Relaxed crystal structures

TiPN3 (Cc), relaxed in r2SCAN:
{"group": "Cc", "cell": {"a": 8.937, "b": 5.584, "c": 5.345, "beta": 96.07}, "sites": [["P", "4a", 0.1865, 0.113, 0.386], ["Ti", "4a", 0.3665, 0.5959, 0.6197], ["N", "4a", 0.2585, -0.066, 0.6167], ["N", "4a", 0.2473, 0.3821, 0.4384], ["N", "4a", 0.0059, 0.0911, 0.3667]]}

TiVN3 (Cc), relaxed in r2SCAN:
{"group": "Cc", "cell": {"a": 8.982, "b": 5.854, "c": 5.687, "beta": 92.56}, "sites": [["V", "4a", 0.1865, 0.1076, 0.386], ["Ti", "4a", 0.3598, 0.5833, 0.629], ["N", "4a", 0.2711, -0.0978, 0.6079], ["N", "4a", 0.2357, 0.3844, 0.4558], ["N", "4a", -0.0124, 0.0848, 0.3615]]}

BeTiO3 (Cc), relaxed in r2SCAN:
{"group": "Cc", "cell": {"a": 8.375, "b": 5.239, "c": 5.383, "beta": 93.98}, "sites": [["Be", "4a", 0.1865, 0.0961, 0.386], ["Ti", "4a", 0.35, 0.6037, 0.6176], ["O", "4a", 0.2699, -0.0676, 0.6161], ["O", "4a", 0.2188, 0.4046, 0.427], ["O", "4a", -0.0052, 0.0578, 0.3628]]}

TiPN3 (Pc), relaxed in r2SCAN:
{"group": "Pc", "cell": {"a": 5.56, "b": 5.284, "c": 5.05, "beta": 118.92}, "sites": [["P", "2a", 0.631, 0.1743, 0.191], ["Ti", "2a", 0.3055, 0.7201, 0.0807], ["N", "2a", 0.5145, 0.0461, 0.4101], ["N", "2a", 0.4191, 0.6034, 0.4963], ["N", "2a", 0.945, 0.2311, 0.3511]]}
